Relaxed crystal structures

Bi7O5F11 (C2), relaxed in r2SCAN+rVV10:
{"group": "C2", "cell": {"a": 13.473, "b": 5.468, "c": 9.134, "beta": 95.66}, "sites": [["Bi", "2a", 0, 0, 0], ["Bi", "4c", 0.0706, 0.6034, 0.7117], ["Bi", "4c", 0.1252, 0.0238, 0.4203], ["Bi", "4c", 0.1933, 0.5897, 0.14], ["O", "2b", 0, 0.8078, 0.5], ["O", "4c", 0.0577, 0.8186, 0.2255], ["O", "4c", 0.1082, 0.7264, 0.9496], ["F", "2b", 0, 0.3041, 0.5], ["F", "4c", 0.0571, 0.3259, 0.2173], ["F", "4c", 0.1403, 0.9772, 0.6922], ["F", "4c", 0.1771, 0.2393, 0.9795], ["F", "4c", 0.1893, 0.6518, 0.4642], ["F", "4c", 0.2434, 0.9707, 0.2395]]}

K2BiF5 (Pnma), relaxed in r2SCAN+rVV10:
{"group": "Pnma", "cell": {"a": 10.599, "b": 7.492, "c": 6.544}, "sites": [["K", "8d", 0.67, 0.4948, 0.542], ["Bi", "4c", 0.5053, 0.25, 0.0668], ["F", "4c", 0.9904, 0.75, 0.9132], ["F", "4c", 0.7991, 0.25, 0.3358], ["F", "4c", 0.6797, 0.25, 0.8623], ["F", "8d", 0.5783, 0.5374, 0.1589]]}

BiC6F3 (P3m1), relaxed in r2SCAN+rVV10:
{"group": "P3m1", "cell": {"a": 4.235, "c": 7.857}, "sites": [["C", "6e", 0.3332, -0.0001, 0], ["Bi", "1a", 0, 0, 0.4041], ["F", "1a", 0, 0, 0.6581], ["F", "1b", "1/3", "2/3", 0.4232], ["F", "1c", "2/3", "1/3", 0.3923]]}

BiC6F3 (P-1), relaxed in r2SCAN+rVV10:
{"group": "P-1", "cell": {"a": 4.242, "b": 4.242, "c": 28.809, "alpha": 89.09, "beta": 89.09, "gamma": 60.15}, "sites": [["Bi", "2i", 0.0544, 0.0543, 0.1878], ["Bi", "2i", 0.1099, 0.11, 0.9378], ["C", "2i", 0.1547, 0.4893, 0.6739], ["C", "2i", 0.1547, 0.8225, 0.674], ["C", "2i", 0.1624, 0.1627, 0.5579], ["C", "2i", 0.1623, 0.4962, 0.558], ["C", "2i", 0.1709, 0.1706, 0.4421], ["C", "2i", 0.1711, 0.8371, 0.442], ["C", "2i", 0.1789, 0.5103, 0.3261], ["C", "2i", 0.1788, 0.844, 0.326], ["C", "2i", 0.488, 0.156, 0.6739], ["C", "2i", 0.4883, 0.8224, 0.6739], ["C", "2i", 0.4956, 0.8296, 0.558], ["C", "2i", 0.4958, 0.4961, 0.5579], ["F", "2i", 0.1325, 0.1324, 0.1082], ["F", "2i", 0.1518, 0.1518, 0.0207], ["F", "2i", 0.1786, 0.1787, 0.8578], ["F", "2i", 0.1845, 0.1848, 0.7704], ["F", "2i", 0.465, 0.4648, 0.181], ["F", "2i", 0.4949, 0.4948, 0.0626]]}

BiC6F3 (P1), no spin, relaxed in r2SCAN+rVV10:
{"group": "P1", "cell": {"a": 4.244, "b": 4.244, "c": 29.09, "alpha": 90.12, "beta": 90.17, "gamma": 60.1}, "sites": [["Bi", "1a", 0.84, 0.84, 0.217], ["F", "1a", 0.8559, 0.8577, 0.1486], ["F", "1a", 0.1337, 0.1357, 0.229], ["F", "1a", 0.4648, 0.4669, 0.2107], ["Bi", "1a", 0.9487, 0.9532, 0.8158], ["Bi", "1a", 0.1413, 0.1448, 0.9397], ["Bi", "1a", 0.9539, 0.9564, 0.0636], ["F", "1a", 0.1857, 0.1879, 0.1059], ["F", "1a", 0.8899, 0.8938, 0.894], ["F", "1a", 0.1954, 0.1983, 0.0182], ["F", "1a", 0.8884, 0.8916, 0.9807], ["F", "1a", 0.1948, 0.1989, 0.8565], ["F", "1a", 0.1675, 0.1724, 0.7684], ["F", "1a", 0.5408, 0.5453, 0.8198], ["F", "1a", 0.5468, 0.5493, 0.0578], ["F", "1a", 0.537, 0.5405, 0.9387], ["C", "1a", 0.1408, 0.481, 0.6739], ["C", "1a", 0.1408, 0.8141, 0.6739], ["C", "1a", 0.4741, 0.1476, 0.6739], ["C", "1a", 0.4743, 0.814, 0.6739], ["C", "1a", 0.8072, 0.4812, 0.6739], ["C", "1a", 0.8072, 0.1476, 0.6739], ["C", "1a", 0.803, 0.4703, 0.3297], ["C", "1a", 0.803, 0.1366, 0.3297], ["C", "1a", 0.4701, 0.8031, 0.3297], ["C", "1a", 0.4699, 0.1366, 0.3297], ["C", "1a", 0.1364, 0.4701, 0.3296], ["C", "1a", 0.1365, 0.8032, 0.3297], ["C", "1a", 0.1401, 0.1424, 0.559], ["C", "1a", 0.14, 0.4758, 0.559], ["C", "1a", 0.4734, 0.8091, 0.559], ["C", "1a", 0.4734, 0.4757, 0.559], ["C", "1a", 0.8068, 0.809, 0.559], ["C", "1a", 0.8067, 0.1425, 0.559], ["C", "1a", 0.8052, 0.8091, 0.4442], ["C", "1a", 0.8053, 0.4757, 0.4442], ["C", "1a", 0.4719, 0.1423, 0.4442], ["C", "1a", 0.4718, 0.4758, 0.4442], ["C", "1a", 0.1385, 0.1424, 0.4442], ["C", "1a", 0.1386, 0.809, 0.4442]]}

BiP6F3 (P-1), relaxed in r2SCAN+rVV10:
{"group": "P-1", "cell": {"a": 6.634, "b": 4.427, "c": 47.622, "alpha": 92.52, "beta": 90.61, "gamma": 89.98}, "sites": [["Bi", "2i", 0.3739, 0.0836, 0.0377], ["Bi", "2i", 0.8741, 0.4514, 0.0377], ["Bi", "2i", 0.6329, 0.9635, 0.1132], ["Bi", "2i", 0.1321, 0.6428, 0.1134], ["F", "2i", 0.5185, 0.5908, 0.0377], ["F", "2i", 0.0185, 0.9447, 0.0376], ["F", "2i", 0.5022, 0.4913, 0.1123], ["F", "2i", 1.0012, 0.1166, 0.1121], ["F", "2i", 0.1662, 0.4018, 0.01], ["F", "2i", 0.6663, 0.1079, 0.0101], ["F", "2i", 0.1685, 0.4295, 0.0656], ["F", "2i", 0.6687, 0.1322, 0.0656], ["F", "2i", 0.8417, 0.6505, 0.0851], ["F", "2i", 0.3414, 0.9297, 0.085], ["F", "2i", 0.8494, 0.6784, 0.1398], ["F", "2i", 0.3471, 0.9594, 0.1397], ["P", "2i", 0.1275, 0.4327, 0.5338], ["P", "2i", 0.6275, 0.4327, 0.5338], ["P", "2i", 0.3776, 0.1007, 0.5338], ["P", "2i", 0.8776, 0.1007, 0.5338], ["P", "2i", 0.131, 0.6219, 0.5785], ["P", "2i", 0.631, 0.6219, 0.5785], ["P", "2i", 0.3809, 0.9539, 0.5784], ["P", "2i", 0.8809, 0.9539, 0.5784], ["P", "2i", 0.3861, 0.4861, 0.6461], ["P", "2i", 0.886, 0.4861, 0.6461], ["P", "2i", 0.1361, 0.1541, 0.6461], ["P", "2i", 0.6361, 0.154, 0.6461], ["P", "2i", 0.3894, 0.6754, 0.6907], ["P", "2i", 0.8896, 0.6754, 0.6907], ["P", "2i", 0.1394, 1.0073, 0.6907], ["P", "2i", 0.6394, 1.0072, 0.6907], ["P", "2i", 0.1443, 0.5467, 0.7585], ["P", "2i", 0.6447, 0.5481, 0.7583], ["P", "2i", 0.3947, 0.2159, 0.7581], ["P", "2i", 0.8944, 0.2149, 0.7581], ["P", "2i", 0.148, 0.74, 0.803], ["P", "2i", 0.6481, 0.7351, 0.8028], ["P", "2i", 0.3985, 1.0681, 0.8026], ["P", "2i", 0.8972, 1.0689, 0.8027]]}

Bi3NF6 (Pbcm), relaxed in r2SCAN+rVV10:
{"group": "Pbcm", "cell": {"a": 5.874, "b": 5.623, "c": 17.44}, "sites": [["Bi", "8e", 0.2151, 0.0058, 0.071], ["Bi", "4d", 0.246, 0.4553, 0.25], ["N", "4c", 0.0031, 0.25, 0], ["F", "4c", 0.5142, 0.25, 0], ["F", "8e", -0.0213, 0.2393, 0.1725], ["F", "8e", 0.3548, 0.4346, 0.1255], ["F", "4d", 0.3738, 0.0798, 0.25]]}

BiP6F3 (P-1), relaxed in r2SCAN+rVV10:
{"group": "P-1", "cell": {"a": 6.578, "b": 4.616, "c": 46.562, "alpha": 92.14, "beta": 92.71, "gamma": 89.8}, "sites": [["Bi", "2i", 0.5889, 0.2804, 0.0302], ["Bi", "2i", 0.0797, 0.808, 0.042], ["Bi", "2i", 0.24, 0.3325, 0.1065], ["Bi", "2i", 0.7053, 0.6954, 0.103], ["F", "2i", 0.3003, 0.4039, 0.0029], ["F", "2i", 0.927, 0.1953, 0.0194], ["F", "2i", 0.3872, 0.8945, 0.0166], ["F", "2i", 0.2461, 0.203, 0.0561], ["F", "2i", 0.72, 0.8563, 0.0494], ["F", "2i", 0.916, 0.4657, 0.0717], ["F", "2i", 0.3649, 0.693, 0.0714], ["F", "2i", 0.5867, 0.2667, 0.0868], ["F", "2i", 0.0177, 0.9557, 0.0896], ["F", "2i", 0.9349, 0.4678, 0.1284], ["F", "2i", 0.3439, 0.9427, 0.1238], ["F", "2i", 0.5228, 0.4748, 0.1345], ["P", "2i", 0.1364, 0.3935, 0.5348], ["P", "2i", 0.6364, 0.3935, 0.5348], ["P", "2i", 0.3872, 0.0732, 0.5352], ["P", "2i", 0.8872, 0.0732, 0.5352], ["P", "2i", 0.1521, 0.5899, 0.58], ["P", "2i", 0.6521, 0.59, 0.58], ["P", "2i", 0.4016, 0.9105, 0.5803], ["P", "2i", 0.9017, 0.9105, 0.5803], ["P", "2i", 0.4246, 0.4944, 0.6503], ["P", "2i", 0.9248, 0.4943, 0.6503], ["P", "2i", 0.1753, 0.1738, 0.6501], ["P", "2i", 0.6752, 0.174, 0.65], ["P", "2i", 0.4408, 0.6909, 0.6954], ["P", "2i", 0.9401, 0.6908, 0.6954], ["P", "2i", 0.1897, 0.0108, 0.6952], ["P", "2i", 0.6898, 0.0115, 0.6951], ["P", "2i", 0.2131, 0.4802, 0.7642], ["P", "2i", 0.7132, 0.4833, 0.7656], ["P", "2i", 0.4651, 0.1611, 0.7653], ["P", "2i", 0.9629, 0.1625, 0.7654], ["P", "2i", 0.2285, 0.6738, 0.8093], ["P", "2i", 0.7297, 0.6826, 0.8106], ["P", "2i", 0.4751, -0.0024, 0.8104], ["P", "2i", 0.9815, -0.0024, 0.8104]]}
